Relaxed structures: R-3c PrAlO3(01-12) on Fm-3m KF(100)

1 cell of PrAlO3(01-12) on 2 of KF(100), with [2-1-10] along [001]; the film is strained by −0.5% and −1.1% in the plane and +0.8% along its normal. The learned potential PET-MAD placed the film on the substrate, for up to three pairs of terminations. DFT then relaxed up to 6 Å on each side of the interface, with the rest of the substrate held and the rest of the film rigid, and the same atoms of each slab alone.

The interface (10 Al, 14 F, 14 K, 30 O and 10 Pr atoms), relaxed in r2SCAN+rVV10:
78
Lattice="3.7311 3.7311 0 -3.7311 3.7311 0 0 0 51.2" pbc="T T F"
K 0 0 6.742
K 0 3.731 6.742
F -1.866 5.595 6.764
F 1.865 5.595 6.764
F 0.004 0.005 9.375
K -1.856 1.873 9.388
F 0.004 3.736 9.375
K -1.856 5.604 9.388
K 0 0 12.031
F -1.866 1.866 12.031
F 1.866 1.866 12.031
K 0 3.731 12.031
F 0 0 14.67
K -1.866 1.866 14.67
K 1.866 1.866 14.67
F 0 3.731 14.67
K 0 0 17.308
F -1.866 1.866 17.308
F 1.866 1.866 17.308
K 0 3.731 17.308
K -1.848 1.872 19.913
F -3.708 3.742 19.952
F 0.018 3.739 19.995
K -1.843 5.609 19.99
F -1.833 1.874 22.399
K 0.033 3.741 22.627
K -3.663 3.776 22.792
F -1.806 5.633 23.156
O -0.033 7.37 25.306
Pr -1.651 5.766 25.631
O 0.218 2.044 27.088
Al -3.575 3.871 27.107
O -1.668 3.891 27.135
O 1.96 3.827 27.365
O 0.083 5.671 27.413
Al 0.123 3.82 27.46
O 0.229 0.285 29.106
Pr -1.738 1.952 29.069
O 0.007 3.675 29.227
Pr -1.718 5.702 29.191
O 1.993 3.708 30.945
O 0.28 5.723 30.861
Al -3.606 3.855 31.042
Al 0.123 3.855 31.081
O -0.021 1.987 31.232
O -1.747 4.003 31.17
Pr 1.975 1.996 32.949
O 0.211 4.044 32.947
Pr -1.749 2.008 32.953
O 0.013 7.422 32.954
O 0.248 2.017 34.672
O -1.759 3.734 34.732
Al 0.101 0.148 34.846
Al 0.101 3.879 34.846
O 1.962 4.026 34.959
O -0.043 5.741 35.021
O 0.188 0.335 36.736
Pr -1.779 2.018 36.738
Pr 1.96 2.03 36.742
O -0.01 3.714 36.743
O 1.949 3.756 38.521
O 0.225 5.771 38.461
Al 0.078 0.171 38.634
Al 0.078 3.902 38.634
O -1.785 4.025 38.737
O -0.054 2.029 38.807
Pr 1.927 2.047 40.519
O 0.187 4.054 40.482
O -0.016 0.029 40.592
Pr -1.773 2.074 40.631
O 0.14 2.082 42.333
Al 0.094 3.938 42.265
O -1.752 3.921 42.367
Al 0.03 0.131 42.603
O 1.881 3.866 42.592
O -0.031 5.715 42.623
Pr 1.788 1.901 44.139
O 0.286 0.417 44.409

The strained slab of R-3c PrAlO3(01-12) alone (10 Al, 30 O and 10 Pr atoms), relaxed in r2SCAN+rVV10:
50
Lattice="3.7311 3.7311 0 -3.7311 3.7311 0 0 0 33.6" pbc="T T F"
O -0.025 7.353 7.261
Pr -1.59 5.798 7.6
O 0.264 2.044 9.053
Al -3.536 3.884 9.052
O -1.638 3.89 9.094
O 1.988 3.83 9.318
Al 0.149 3.817 9.413
O 0.102 5.67 9.362
Pr -1.715 1.956 11.026
O 0.255 0.279 11.059
Pr -1.692 5.706 11.146
O 0.04 3.682 11.181
O 0.307 5.724 12.819
O 2.02 3.712 12.903
Al -3.579 3.856 12.995
Al 0.15 3.857 13.035
O -1.719 4.004 13.123
O 0.007 1.988 13.184
Pr -1.721 2.009 14.906
O -3.69 3.692 14.907
O 0.239 4.045 14.9
Pr -1.728 5.728 14.901
O 0.276 2.018 16.625
O -1.732 3.735 16.684
Al 0.129 0.149 16.798
Al 0.129 3.88 16.798
O 1.989 4.027 16.912
O -0.016 5.742 16.973
O 0.216 0.336 18.689
Pr -1.751 2.019 18.69
Pr 1.987 2.031 18.694
O 0.018 3.715 18.695
O 0.253 5.772 20.413
O 1.977 3.757 20.473
Al 0.106 0.172 20.587
Al 0.106 3.903 20.587
O -1.758 4.026 20.689
O -0.026 2.03 20.759
O 0.215 4.055 22.435
O 0.012 0.03 22.544
Pr 1.955 2.048 22.471
Pr -1.745 2.074 22.584
Al 0.122 3.939 24.218
O 0.168 2.083 24.285
O -1.724 3.922 24.319
O 1.909 3.867 24.544
Al 0.057 0.132 24.556
O -0.004 5.716 24.575
Pr 1.816 1.902 26.092
O 0.314 0.418 26.361
